Relaxed point defects in MgTiN2 (R-3m)

Each is one defect in a periodic cell, named by the atoms that it adds and removes. Nearby atoms may have rearranged, and its site needn't be the most stable one. Unless it was free, the lattice is the bulk crystal's, which may come from another functional.

One Mg vacancy (Mg24N50Ti25), relaxed in r2SCAN:
99
Lattice="-7.5259 -4.3451 4.9792 0 8.6902 4.9792 -7.5259 4.3451 -4.9792" pbc="T T T"
Ti -9.004 3.492 -2.547
Ti -6.048 3.492 -2.547
Ti -7.526 6.052 -2.547
N -7.526 4.345 -1.357
N -12.054 1.731 -1.338
N -9.039 1.725 -1.336
N -6.013 1.725 -1.336
N -2.998 1.731 -1.338
N -10.551 4.344 -1.336
N -4.501 4.344 -1.336
N -9.038 6.965 -1.336
N -6.014 6.965 -1.336
N -7.526 9.573 -1.338
Mg -12.096 0 0
Mg -9.039 0 0
Mg -6.013 0 0
Mg -2.956 0 0
Mg -10.539 2.605 -0.007
Mg -7.526 2.609 -0.011
Mg -4.513 2.605 -0.007
Mg -1.478 2.56 0
Mg -9.03 5.213 -0.011
Mg -6.022 5.213 -0.011
Mg -3.006 5.207 0
Mg -7.526 7.825 -0.007
Mg -4.52 7.828 0
Mg -6.048 10.476 0
N -7.526 0.887 1.338
N -9.029 3.478 1.345
N -6.023 3.478 1.345
N -10.52 6.074 1.338
N -7.526 6.08 1.345
N -4.531 6.074 1.338
N -13.504 0.894 1.417
N -10.533 0.868 1.353
N -4.518 0.868 1.353
N -1.548 0.894 1.417
N -12.041 3.479 1.353
N -3.011 3.479 1.353
N -9.034 8.688 1.353
N -6.018 8.688 1.353
N -7.526 11.247 1.417
Ti -10.531 -0.86 2.49
Ti -7.526 -0.881 2.467
Ti -4.521 -0.86 2.49
Ti -12.052 1.732 2.512
Ti -9.032 1.736 2.49
Ti -6.02 1.736 2.49
Ti -3 1.732 2.512
Ti -13.537 4.345 2.49
Ti -10.538 4.345 2.49
Ti -7.526 4.345 2.49
Ti -4.513 4.345 2.49
Ti -1.515 4.345 2.49
Ti -12.052 6.958 2.467
Ti -9.032 6.954 2.49
Ti -6.02 6.954 2.49
Ti -3 6.958 2.467
Ti -10.531 9.551 2.49
Ti -7.526 9.571 2.512
Ti -4.521 9.551 2.49
N -7.526 -2.557 3.562
N -9.034 0.002 3.627
N -6.018 0.002 3.627
N -10.52 2.616 3.641
N -7.526 2.61 3.634
N -4.531 2.616 3.641
N -12.041 5.211 3.627
N -9.029 5.213 3.634
N -6.023 5.213 3.634
N -3.011 5.211 3.627
N -13.504 7.796 3.562
N -10.533 7.823 3.627
N -7.526 7.803 3.641
N -4.518 7.823 3.627
N -1.548 7.796 3.562
Mg -6.048 -1.785 4.979
Mg -7.526 0.866 4.986
Mg -4.52 0.862 4.979
Mg -9.03 3.477 4.99
Mg -6.022 3.477 4.99
Mg -3.006 3.483 4.979
Mg -10.539 6.085 4.986
Mg -7.526 6.082 4.99
Mg -4.513 6.085 4.986
Mg -1.478 6.131 4.979
N -7.526 -0.883 6.317
N -9.038 1.725 6.315
N -6.014 1.725 6.315
N -10.551 4.346 6.315
N -7.526 4.345 6.336
N -4.501 4.346 6.315
N -12.054 6.959 6.317
N -9.039 6.965 6.315
N -6.013 6.965 6.315
N -2.998 6.959 6.317
Ti -7.526 2.638 7.526
Ti -9.004 5.198 7.526
Ti -6.048 5.198 7.526

Li in place of one Mg atom (LiMg19N40Ti20, charge +1), loosely relaxed in r2SCAN:
80
Lattice="-7.5259 -4.3451 4.9792 7.5259 -4.3451 4.9792 0 1.738 9.9585" pbc="T T T"
Li 0.125 -0.068 0.314
Ti 1.469 -0.914 2.483
Ti -1.521 -0.832 2.493
N -4.586 -2.604 3.641
N 1.51 -2.601 3.643
N 4.467 -2.578 3.595
N -0.007 -0.017 3.639
N -1.54 -2.629 3.653
Mg 4.579 -4.3 4.964
Mg -3.029 -1.754 4.959
Mg -0.008 -1.734 4.976
Mg 3.022 -1.715 4.969
N -3.023 -3.45 6.335
N -0.001 -3.457 6.292
N 2.999 -3.452 6.324
N 1.51 -0.864 6.315
N -5.987 -3.464 6.372
N 5.992 -3.481 6.406
N -1.51 -0.833 6.359
Ti -0.019 -4.995 7.345
Ti 2.975 -5.252 7.47
Ti -2.984 -5.189 7.477
Ti -4.557 -2.701 7.487
Ti 4.515 -2.631 7.466
Ti -1.55 -2.459 7.491
Ti 1.581 -2.541 7.473
Ti 0.056 0.058 7.491
N -1.477 -4.381 8.608
N 1.451 -4.376 8.604
N 4.502 -4.361 8.623
N -4.493 -4.314 8.632
N 2.982 -1.775 8.621
N -2.971 -1.665 8.627
N -0.028 -1.652 8.622
N -0.262 -7.632 8.748
Mg -1.501 -6.175 9.939
Mg -6.038 -3.469 9.939
Mg -0.02 -3.487 9.94
Mg 2.964 -3.479 9.93
Mg 6.015 -3.493 9.939
Mg 1.515 -6.117 10.007
Mg -2.986 -3.471 9.953
Mg 1.497 -0.852 9.955
Mg -1.459 -0.844 10.025
N -2.969 -5.226 11.281
N 0.012 -5.248 11.274
N 3.014 -5.193 11.272
N -4.532 -2.617 11.288
N -1.524 -2.593 11.299
N 1.46 -2.619 11.295
N 4.491 -2.626 11.275
N 0.025 -0.021 11.355
Ti 4.319 -4.386 12.329
Ti -1.571 -4.402 12.428
Ti -4.521 -4.281 12.402
Ti 0.026 -1.76 12.431
Ti -2.938 -1.727 12.447
Ti 0.002 -6.964 12.455
Ti 1.408 -4.333 12.458
Ti 3.03 -1.689 12.453
N -5.913 -3.524 13.537
N -1.521 -6.065 13.593
N 1.496 -6.078 13.59
N -2.992 -3.479 13.578
N 0.037 -3.479 13.595
N 3.065 -3.483 13.586
N 6.484 -2.909 13.722
Mg -3.055 -5.202 14.887
Mg 0.017 -5.202 14.915
Mg 3.024 -5.21 14.926
Mg -4.532 -2.612 14.935
Mg -1.522 -2.595 14.914
Mg 1.551 -2.594 14.915
N -0.001 -6.949 16.193
N -4.526 -4.352 16.265
N 1.479 -4.351 16.315
N -1.495 -4.303 16.254
N 4.521 -4.335 16.265
Ti -1.54 -6.049 17.209
Ti 1.512 -6.122 17.416

Li in place of one Mg atom (LiMg48N98Ti49, charge -1), relaxed in r2SCAN:
196
Lattice="10.5363 -6.0831 -4.9792 0 12.1663 -4.9792 10.5363 6.0831 4.9792" pbc="T T T"
N 10.538 4.327 -8.588
N 9.016 6.961 -8.588
N 12.056 6.961 -8.588
Ti 10.536 2.616 -7.461
Ti 9.047 5.225 -7.507
Ti 12.019 5.223 -7.504
Ti 7.535 7.817 -7.46
Ti 10.539 7.797 -7.507
Ti 13.54 7.816 -7.46
N 10.537 0.861 -6.317
N 9.029 3.47 -6.318
N 12.044 3.471 -6.317
N 7.521 6.083 -6.317
N 10.538 6.083 -6.328
N 13.554 6.083 -6.317
N 6.014 8.694 -6.316
N 9.027 8.696 -6.317
N 12.045 8.695 -6.317
N 15.059 8.694 -6.317
Mg 9.043 -3.497 -4.98
Mg 7.528 -0.873 -4.979
Mg 10.537 -0.875 -4.98
Mg 6.021 1.737 -4.98
Mg 9.031 1.736 -4.977
Mg 12.042 1.736 -4.977
Mg 4.516 4.345 -4.98
Mg 7.529 4.346 -4.984
Mg 10.536 4.345 -4.984
Mg 13.544 4.347 -4.984
Mg 3.009 6.955 -4.98
Mg 6.02 6.953 -4.977
Mg 9.032 6.952 -4.985
Mg 12.042 6.952 -4.984
Mg 15.054 6.953 -4.977
Mg 1.495 9.578 -4.979
Mg 4.511 9.562 -4.979
Mg 7.525 9.56 -4.977
Mg 10.537 9.555 -4.984
Mg 13.549 9.56 -4.977
Mg 16.563 9.562 -4.98
Li 0.003 12.165 -4.977
N 7.529 -2.608 -3.635
N 10.536 -2.616 -3.643
N 13.545 -2.607 -3.635
N 6.021 -0.001 -3.636
N 9.031 -0.002 -3.637
N 12.042 -0.002 -3.636
N 15.051 -0.001 -3.637
N 4.516 2.607 -3.636
N 7.525 2.606 -3.636
N 10.537 2.606 -3.636
N 13.548 2.606 -3.636
N 16.559 2.606 -3.636
N 3.01 5.214 -3.637
N 6.02 5.214 -3.636
N 9.032 5.214 -3.638
N 12.041 5.214 -3.638
N 15.053 5.213 -3.636
N 18.063 5.215 -3.637
N 1.507 7.823 -3.636
N 4.514 7.821 -3.637
N 7.526 7.821 -3.635
N 10.537 7.82 -3.638
N 13.547 7.821 -3.636
N 16.559 7.822 -3.637
N 19.567 7.823 -3.635
N 3.004 10.432 -3.643
N 6.02 10.429 -3.636
N 9.032 10.429 -3.636
N 12.042 10.429 -3.636
N 15.054 10.429 -3.637
N 18.071 10.433 -3.643
N 4.514 13.033 -3.635
N 7.525 13.035 -3.637
N 10.537 13.036 -3.637
N 13.547 13.035 -3.637
N 16.558 13.033 -3.636
Ti 6.019 -1.743 -2.489
Ti 9.029 -1.75 -2.486
Ti 12.045 -1.749 -2.487
Ti 15.055 -1.742 -2.491
Ti 4.511 0.861 -2.493
Ti 7.528 0.865 -2.49
Ti 10.538 0.861 -2.491
Ti 13.55 0.866 -2.49
Ti 16.568 0.861 -2.492
Ti 3.001 3.476 -2.493
Ti 6.016 3.472 -2.49
Ti 9.03 3.474 -2.49
Ti 12.042 3.474 -2.49
Ti 15.058 3.472 -2.489
Ti 18.073 3.471 -2.492
Ti 1.5 6.084 -2.489
Ti 4.514 6.084 -2.489
Ti 7.525 6.083 -2.49
Ti 10.537 6.083 -2.49
Ti 13.549 6.083 -2.49
Ti 16.56 6.081 -2.49
Ti 19.572 6.082 -2.491
Ti 3.001 8.692 -2.488
Ti 6.016 8.694 -2.49
Ti 9.031 8.691 -2.49
Ti 12.043 8.692 -2.49
Ti 15.058 8.693 -2.491
Ti 18.073 8.692 -2.486
Ti 4.506 11.304 -2.487
Ti 7.524 11.3 -2.49
Ti 10.535 11.304 -2.489
Ti 13.547 11.299 -2.49
Ti 16.563 11.305 -2.487
Ti 6.019 13.908 -2.49
Ti 9.029 13.916 -2.493
Ti 12.045 13.914 -2.493
Ti 15.055 13.909 -2.491
N 4.515 -0.867 -1.345
N 7.525 -0.869 -1.343
N 10.537 -0.871 -1.343
N 13.548 -0.87 -1.343
N 16.559 -0.867 -1.344
N 3.001 1.732 -1.337
N 6.019 1.736 -1.344
N 9.031 1.737 -1.344
N 12.041 1.737 -1.344
N 15.053 1.737 -1.343
N 18.068 1.734 -1.337
N 1.507 4.343 -1.345
N 4.514 4.344 -1.344
N 7.526 4.345 -1.344
N 10.536 4.345 -1.342
N 13.547 4.345 -1.344
N 16.559 4.344 -1.343
N 19.567 4.342 -1.344
N 3.01 6.951 -1.343
N 6.02 6.952 -1.344
N 9.032 6.951 -1.342
N 12.041 6.951 -1.342
N 15.053 6.952 -1.344
N 18.063 6.951 -1.343
N 4.515 9.559 -1.343
N 7.525 9.559 -1.344
N 10.537 9.559 -1.344
N 13.548 9.56 -1.344
N 16.558 9.559 -1.344
N 6.022 12.167 -1.343
N 9.031 12.167 -1.344
N 12.042 12.168 -1.343
N 15.052 12.166 -1.343
N 7.529 14.773 -1.345
N 10.537 14.782 -1.337
N 13.545 14.773 -1.344
Mg 2.987 -0.001 0
Mg 6.016 0 0
Mg 9.031 0 0
Mg 12.042 0 -0.001
Mg 15.057 0 -0.001
Mg 18.085 0 -0.001
Mg 1.494 2.588 -0.001
Mg 4.51 2.604 -0.001
Mg 7.524 2.605 -0.003
Mg 10.536 2.61 0.004
Mg 13.548 2.606 -0.003
Mg 16.562 2.604 0
Mg 3.008 5.21 -0.001
Mg 6.019 5.213 -0.003
Mg 9.031 5.213 0.004
Mg 12.041 5.214 0.005
Mg 15.054 5.213 -0.003
Mg 4.516 7.82 0
Mg 7.53 7.819 0.004
Mg 10.537 7.821 0.004
Mg 13.544 7.819 0.004
Mg 6.021 10.428 0
Mg 9.031 10.43 -0.003
Mg 12.042 10.43 -0.003
Mg 7.529 13.039 0
Mg 10.537 13.041 -0.001
Mg 9.043 15.662 -0.001
N 6.014 3.472 1.336
N 9.027 3.47 1.337
N 12.045 3.471 1.338
N 15.059 3.472 1.337
N 7.519 6.082 1.337
N 10.534 6.083 1.349
N 13.552 6.083 1.338
N 9.029 8.696 1.337
N 12.045 8.695 1.338
N 10.537 11.305 1.337
Ti 7.535 4.35 2.479
Ti 13.539 4.349 2.481
Ti 10.539 4.367 2.527
Ti 9.056 6.939 2.525
Ti 12.028 6.944 2.526
Ti 10.536 9.55 2.48
N 9.016 5.206 3.608
N 12.058 5.203 3.608
N 10.536 7.839 3.608

C in place of one N atom (CMg20N39Ti20, charge +1, atomic moments summing to 1.4 μB), loosely relaxed in r2SCAN:
80
Lattice="-7.5259 -4.3451 4.9792 7.5259 -4.3451 4.9792 0 1.738 9.9585" pbc="T T T"
Ti -1.522 -0.883 2.47
Ti 1.526 -0.881 2.477
N -4.526 -2.599 3.634
N -1.519 -2.612 3.635
N 1.495 -2.604 3.639
N 4.511 -2.599 3.635
C -0.011 0.009 3.621
Mg -4.521 -4.336 4.972
Mg -1.516 -4.345 4.979
Mg 1.497 -4.345 4.978
Mg 4.503 -4.338 4.975
Mg 7.518 -4.339 4.974
Mg -0.014 -1.768 4.999
Mg -3.02 -1.731 4.977
Mg 3.002 -1.731 4.976
N -6.029 -3.473 6.319
N -3.016 -3.468 6.32
N -0.012 -3.474 6.323
N 2.996 -3.467 6.318
N 6.009 -3.468 6.315
N -1.52 -0.859 6.321
N 1.493 -0.863 6.322
Ti -3.009 -5.217 7.467
Ti 0.005 -5.218 7.46
Ti 3.011 -5.227 7.463
Ti -4.511 -2.608 7.472
Ti -1.51 -2.617 7.47
Ti 1.507 -2.619 7.47
Ti 4.504 -2.611 7.467
Ti -0.004 -0.009 7.466
N -0.007 -6.946 8.614
N -4.501 -4.334 8.609
N -1.507 -4.332 8.612
N 1.492 -4.334 8.616
N 4.488 -4.333 8.61
N -3.017 -1.729 8.613
N -0.008 -1.725 8.614
N 3.003 -1.731 8.613
Mg -0.007 -3.458 9.95
Mg -1.515 -6.071 9.952
Mg 1.499 -6.074 9.953
Mg -5.999 -3.458 9.965
Mg -3.012 -3.47 9.956
Mg 2.993 -3.47 9.957
Mg 5.974 -3.456 9.974
Mg -1.516 -0.862 9.953
Mg 1.498 -0.862 9.952
N -3.02 -5.204 11.298
N -0.012 -5.192 11.289
N 2.998 -5.203 11.298
N -4.528 -2.601 11.298
N -1.518 -2.598 11.298
N 1.495 -2.593 11.298
N 4.497 -2.597 11.302
N -0.01 0.009 11.302
Ti -0.003 -6.941 12.425
Ti 1.506 -4.356 12.446
Ti 4.515 -4.351 12.45
Ti -4.516 -4.346 12.446
Ti -1.513 -4.345 12.445
Ti 3.006 -1.754 12.443
Ti -3.013 -1.743 12.446
Ti 0 -1.75 12.457
N -1.518 -6.074 13.591
N 1.508 -6.061 13.586
N -6.027 -3.47 13.592
N -3.02 -3.471 13.594
N -0.012 -3.469 13.59
N 3.003 -3.464 13.592
N 6.01 -3.469 13.594
Mg -3.014 -5.207 14.933
Mg -0.01 -5.21 14.934
Mg 2.996 -5.207 14.933
N -0.014 -6.943 16.277
N -4.515 -4.342 16.271
N -1.516 -4.34 16.279
N 1.489 -4.341 16.276
N 4.48 -4.349 16.27
Ti -1.505 -6.079 17.434
Ti 1.496 -6.086 17.424

C in place of one N atom (CMg20N39Ti20, charge +3), loosely relaxed in r2SCAN:
80
Lattice="-7.5259 -4.3451 4.9792 7.5259 -4.3451 4.9792 0 1.738 9.9585" pbc="T T T"
C 0.003 -1.008 2.642
N -4.532 -2.609 3.644
N -1.546 -2.597 3.646
N 1.556 -2.607 3.649
N 4.539 -2.606 3.644
Mg -1.512 -4.33 5.002
Mg 1.514 -4.334 4.997
Mg 0.006 -1.831 4.992
Mg -3.016 -1.728 4.992
Mg 3.02 -1.731 4.99
N -2.994 -3.463 6.342
N 0.003 -3.47 6.344
N 2.997 -3.47 6.34
N -1.484 -0.856 6.296
N 1.49 -0.855 6.294
N -5.989 -3.479 6.355
N 5.99 -3.475 6.361
Ti -5.621 -5.162 7.416
Ti 5.623 -5.17 7.423
Ti -2.855 -5.195 7.481
Ti 0.005 -5.201 7.48
Ti 2.855 -5.193 7.47
Ti -1.493 -2.559 7.46
Ti 1.491 -2.569 7.462
Ti 4.486 -2.552 7.466
Ti -4.473 -2.549 7.469
Ti -0.002 0.015 7.462
N 0.003 -6.964 8.627
N -1.488 -4.352 8.628
N 1.493 -4.349 8.628
N -2.998 -1.731 8.61
N 0.002 -1.718 8.635
N 3.001 -1.723 8.611
N -4.483 -4.31 8.674
N 4.483 -4.313 8.674
Mg 0 -8.654 9.983
Mg -1.518 -6.089 9.957
Mg 1.524 -6.089 9.958
Mg -2.99 -3.461 9.971
Mg 0 -3.463 9.966
Mg 2.992 -3.46 9.972
Mg -5.906 -3.403 10.047
Mg 5.909 -3.406 10.047
Mg -1.535 -0.87 9.961
Mg 1.527 -0.872 9.961
N -3.004 -5.201 11.322
N 0.004 -5.242 11.287
N 3.005 -5.199 11.325
N -4.506 -2.595 11.332
N -1.482 -2.61 11.32
N 1.487 -2.605 11.321
N 4.512 -2.606 11.337
N -0.004 0.115 11.403
Ti 0 -6.78 12.345
Ti -3.05 -1.719 12.449
Ti 3.026 -1.713 12.443
Ti -4.534 -4.336 12.475
Ti -1.571 -4.299 12.47
Ti 1.567 -4.306 12.47
Ti 4.527 -4.315 12.468
Ti -0.008 -1.83 12.526
N -1.472 -6.11 13.605
N 1.469 -6.109 13.604
N -6.024 -3.476 13.61
N -2.998 -3.488 13.598
N 2.999 -3.494 13.598
N 6.025 -3.475 13.61
N -0.002 -3.444 13.611
Mg -2.984 -5.221 14.946
Mg -0.001 -5.219 14.944
Mg 2.989 -5.224 14.944
Mg -4.479 -2.593 14.919
Mg 4.479 -2.594 14.916
N -4.428 -4.395 16.229
N 4.429 -4.394 16.228
N 0.002 -6.968 16.261
N -1.49 -4.332 16.295
N 1.487 -4.333 16.293
Ti -1.495 -6.088 17.474
Ti 1.492 -6.094 17.472

C in place of one N atom (CMg20N39Ti20, charge +2, atomic moments summing to 2 μB), loosely relaxed in r2SCAN:
80
Lattice="-7.5259 -4.3451 4.9792 7.5259 -4.3451 4.9792 0 1.738 9.9585" pbc="T T T"
Ti -1.581 -0.91 2.431
Ti 1.57 -0.909 2.436
N -4.523 -2.606 3.634
N -1.513 -2.586 3.63
N 1.497 -2.597 3.635
N 4.509 -2.605 3.635
C -0.002 0.011 3.639
Mg -4.52 -4.337 4.972
Mg -1.513 -4.336 4.98
Mg 1.496 -4.34 4.981
Mg 7.518 -4.342 4.981
Mg -0.004 -1.775 5.009
Mg -3.017 -1.73 4.974
Mg 3.003 -1.733 4.971
N -6.034 -3.473 6.322
N -3.021 -3.472 6.326
N -0.013 -3.471 6.327
N 3.001 -3.471 6.323
N 6.016 -3.469 6.321
N -1.519 -0.857 6.323
N 1.5 -0.862 6.319
Ti -2.983 -5.207 7.473
Ti -0.002 -5.222 7.46
Ti 2.971 -5.208 7.475
Ti -4.509 -2.607 7.462
Ti -1.503 -2.61 7.469
Ti 1.5 -2.612 7.466
Ti 4.506 -2.611 7.463
Ti -0.007 0.004 7.476
N -0.008 -6.948 8.61
N -4.532 -4.34 8.611
N -1.518 -4.339 8.612
N 1.502 -4.345 8.611
N 4.513 -4.341 8.606
N -3.02 -1.73 8.612
N -0.004 -1.732 8.611
N 3.003 -1.729 8.61
Mg -1.521 -6.074 9.947
Mg -0.009 -3.464 9.95
Mg 1.504 -6.078 9.951
Mg -3.017 -3.469 9.958
Mg 3 -3.47 9.96
Mg -5.982 -3.441 9.992
Mg 5.97 -3.44 9.985
Mg -1.512 -0.874 9.95
Mg 1.494 -0.873 9.95
N -3.02 -5.205 11.301
N -0.012 -5.204 11.282
N 2.997 -5.209 11.304
N -4.513 -2.587 11.302
N -1.513 -2.606 11.301
N 1.494 -2.609 11.301
N 4.494 -2.595 11.304
N -0.01 0.014 11.304
Ti -0.009 -6.872 12.39
Ti -4.529 -4.366 12.447
Ti 4.522 -4.365 12.449
Ti -1.529 -4.326 12.446
Ti 3.024 -1.756 12.449
Ti 1.517 -4.326 12.452
Ti -3.037 -1.761 12.454
Ti -0.001 -1.747 12.456
N -1.511 -6.073 13.587
N 1.484 -6.083 13.589
N -6.027 -3.471 13.591
N -3.014 -3.467 13.596
N -0.008 -3.46 13.592
N 2.994 -3.47 13.595
N 6.014 -3.473 13.589
Mg -3.014 -5.208 14.933
Mg -0.011 -5.207 14.931
Mg 2.994 -5.211 14.934
Mg 4.5 -2.603 14.927
N -0.014 -6.944 16.281
N -4.523 -4.347 16.265
N -1.522 -4.334 16.28
N 1.496 -4.335 16.282
N 4.509 -4.343 16.267
Ti -1.508 -6.081 17.434
Ti 1.491 -6.089 17.437

C in place of one N atom (CMg49N97Ti49, charge -1), relaxed in r2SCAN:
196
Lattice="10.5363 -6.0831 -4.9792 0 12.1663 -4.9792 10.5363 6.0831 4.9792" pbc="T T T"
Mg 10.536 6.08 -9.95
N 10.538 4.326 -8.623
N 9.017 6.957 -8.623
N 12.054 6.958 -8.623
Ti 10.535 2.611 -7.465
Ti 7.534 7.816 -7.465
Ti 13.544 7.814 -7.465
Ti 9.062 5.232 -7.443
Ti 12.009 5.228 -7.443
Ti 10.541 7.782 -7.444
N 10.537 0.861 -6.321
N 9.025 3.451 -6.317
N 12.049 3.453 -6.317
N 7.505 6.085 -6.318
C 10.537 6.08 -6.333
N 13.571 6.085 -6.317
N 6.017 8.69 -6.321
N 9.014 8.705 -6.317
N 12.056 8.704 -6.318
N 15.055 8.69 -6.321
Mg 9.034 -3.478 -4.974
Mg 12.039 -3.478 -4.974
Mg 7.526 -0.872 -4.978
Mg 10.537 -0.867 -4.98
Mg 6.023 1.736 -4.978
Mg 9.027 1.732 -4.978
Mg 12.046 1.732 -4.978
Mg 4.517 4.344 -4.979
Mg 7.527 4.343 -4.976
Mg 10.537 4.318 -4.962
Mg 13.547 4.343 -4.976
Mg 3.01 6.949 -4.978
Mg 6.016 6.948 -4.978
Mg 15.058 6.948 -4.978
Mg 9.011 6.962 -4.962
Mg 12.063 6.962 -4.962
Mg 1.508 9.559 -4.974
Mg 4.52 9.554 -4.981
Mg 7.525 9.562 -4.978
Mg 10.536 9.557 -4.977
Mg 13.547 9.562 -4.979
Mg 16.553 9.554 -4.981
Mg 19.566 9.559 -4.974
Mg 3.009 12.161 -4.974
Mg 6.021 12.165 -4.978
Mg 9.031 12.162 -4.979
Mg 12.042 12.162 -4.979
Mg 15.052 12.164 -4.979
Mg 18.063 12.161 -4.974
N 7.525 -2.606 -3.638
N 10.537 -2.58 -3.647
N 13.549 -2.606 -3.638
N 6.022 -0.001 -3.636
N 9.029 0.006 -3.636
N 12.044 0.006 -3.636
N 15.052 -0.001 -3.636
N 4.517 2.605 -3.636
N 7.527 2.607 -3.633
N 10.537 2.603 -3.631
N 13.547 2.607 -3.633
N 16.556 2.605 -3.636
N 3.012 5.211 -3.636
N 6.023 5.211 -3.633
N 9.028 5.21 -3.621
N 12.045 5.21 -3.621
N 15.05 5.21 -3.633
N 18.062 5.211 -3.636
N 1.508 7.815 -3.638
N 4.522 7.813 -3.636
N 7.525 7.819 -3.631
N 10.537 7.823 -3.621
N 13.548 7.819 -3.631
N 16.551 7.813 -3.635
N 19.567 7.816 -3.637
N 3.037 10.41 -3.648
N 6.029 10.423 -3.635
N 9.034 10.425 -3.633
N 12.04 10.424 -3.633
N 15.044 10.423 -3.636
N 18.037 10.411 -3.648
N 4.518 13.033 -3.637
N 7.527 13.032 -3.636
N 10.536 13.031 -3.636
N 13.546 13.032 -3.636
N 16.553 13.032 -3.638
Ti 9.044 -1.758 -2.495
Ti 12.029 -1.757 -2.496
Ti 6.027 -1.742 -2.486
Ti 15.046 -1.742 -2.487
Ti 4.517 0.866 -2.485
Ti 7.53 0.857 -2.487
Ti 10.536 0.864 -2.491
Ti 13.543 0.858 -2.487
Ti 16.556 0.866 -2.486
Ti 3.011 3.475 -2.486
Ti 6.02 3.473 -2.489
Ti 9.028 3.472 -2.483
Ti 12.045 3.473 -2.484
Ti 15.053 3.473 -2.489
Ti 18.062 3.475 -2.486
Ti 1.507 6.088 -2.487
Ti 4.51 6.088 -2.487
Ti 7.524 6.079 -2.483
Ti 10.537 6.08 -2.485
Ti 13.549 6.079 -2.483
Ti 16.563 6.088 -2.487
Ti 19.566 6.086 -2.486
Ti 3.002 8.707 -2.496
Ti 6.019 8.689 -2.491
Ti 9.032 8.69 -2.484
Ti 12.041 8.69 -2.484
Ti 15.054 8.689 -2.49
Ti 18.071 8.708 -2.495
Ti 4.494 11.291 -2.495
Ti 7.517 11.296 -2.487
Ti 10.536 11.295 -2.489
Ti 13.555 11.296 -2.487
Ti 16.577 11.293 -2.497
Ti 6.019 13.897 -2.486
Ti 9.032 13.901 -2.485
Ti 12.044 13.901 -2.486
Ti 15.058 13.897 -2.487
N 4.516 -0.871 -1.343
N 7.521 -0.866 -1.341
N 10.536 -0.872 -1.342
N 13.552 -0.866 -1.341
N 16.558 -0.871 -1.344
N 3.011 1.735 -1.343
N 6.018 1.736 -1.34
N 9.031 1.735 -1.338
N 12.042 1.735 -1.339
N 15.055 1.736 -1.341
N 18.062 1.735 -1.343
N 1.506 4.341 -1.343
N 4.515 4.34 -1.341
N 7.524 4.341 -1.336
N 10.537 4.341 -1.335
N 13.549 4.341 -1.336
N 16.558 4.339 -1.34
N 19.567 4.341 -1.343
N 3.012 6.942 -1.341
N 6.02 6.949 -1.338
N 15.053 6.95 -1.338
N 18.06 6.942 -1.341
N 9.03 6.95 -1.335
N 12.043 6.95 -1.335
N 4.515 9.557 -1.341
N 7.526 9.557 -1.338
N 10.536 9.559 -1.336
N 13.547 9.557 -1.338
N 16.558 9.557 -1.342
N 6.03 12.166 -1.341
N 9.034 12.166 -1.34
N 12.04 12.165 -1.341
N 15.045 12.165 -1.342
N 7.527 14.77 -1.343
N 10.537 14.77 -1.343
N 13.546 14.771 -1.343
Mg 4.516 2.605 0.002
Mg 7.525 2.603 0.003
Mg 10.537 2.603 0.003
Mg 13.549 2.603 0.003
Mg 16.558 2.604 0.002
Mg 3.011 5.211 0.001
Mg 6.019 5.211 0.003
Mg 9.031 5.212 0.004
Mg 12.042 5.212 0.005
Mg 15.054 5.211 0.003
Mg 4.514 7.819 0.001
Mg 7.525 7.819 0.003
Mg 10.537 7.819 0.004
Mg 13.548 7.82 0.003
Mg 6.02 10.427 0.001
Mg 9.031 10.428 0.003
Mg 12.042 10.427 0.003
Mg 7.528 13.033 0.002
Mg 10.537 13.033 0.002
N 6.022 3.474 1.344
N 9.032 3.473 1.345
N 12.042 3.473 1.345
N 15.052 3.474 1.344
N 7.526 6.081 1.345
N 10.537 6.081 1.346
N 13.547 6.081 1.345
N 9.031 8.687 1.345
N 12.042 8.687 1.345
N 10.537 11.294 1.345
Ti 7.523 4.341 2.492
Ti 10.537 4.342 2.494
Ti 13.55 4.341 2.492
Ti 9.031 6.95 2.494
Ti 12.042 6.95 2.494
Ti 10.537 9.56 2.492
N 9.032 5.212 3.639
N 12.041 5.212 3.639
N 10.536 7.817 3.639
